Relaxed crystal structures

Ti2CuBe3 (R-3m), relaxed in PBEsol:
{"group": "R-3m", "cell": {"a": 4.591, "c": 11.187}, "sites": [["Ti", "6c", 0, 0, 0.3765], ["Cu", "3a", 0, 0, 0], ["Be", "9d", 0.5, 0, 0.5]]}
